Relaxed crystal structures

InZr4S8 (R-3m), relaxed in r2SCAN:
{"group": "R-3m", "cell": {"a": 7.316, "c": 22.437}, "sites": [["In", "3a", 0, 0, 0], ["Zr", "3b", 0, 0, 0.5], ["Zr", "9d", 0.5, 0, 0.5], ["S", "6c", 0, 0, 0.2316], ["S", "18h", 0.1668, 0.8332, 0.5664]]}

Zr2SeS2 (C2/m), relaxed in PBEsol:
{"group": "C2/m", "cell": {"a": 6.317, "b": 10.785, "c": 6.462, "beta": 110.98}, "sites": [["Zr", "2a", 0, 0, 0], ["Zr", "2d", 0, 0.5, 0.5], ["Zr", "4g", 0, 0.3236, 0], ["Se", "4i", 0.2262, 0, 0.7299], ["S", "8j", 0.2413, 0.3307, 0.7433]]}

KZr5S8 (C2/m), relaxed in r2SCAN:
{"group": "C2/m", "cell": {"a": 18.764, "b": 3.651, "c": 9.351, "beta": 104.53}, "sites": [["K", "2a", 0, 0, 0], ["Zr", "2d", 0, 0.5, 0.5], ["Zr", "4i", 0.1637, 0, 0.4898], ["Zr", "4i", 0.2066, 0, 0.8468], ["S", "4i", 0.076, 0, 0.6644], ["S", "4i", 0.2598, 0, 0.3312], ["S", "4i", 0.3389, 0, 0.004], ["S", "4i", 0.4129, 0, 0.6769]]}
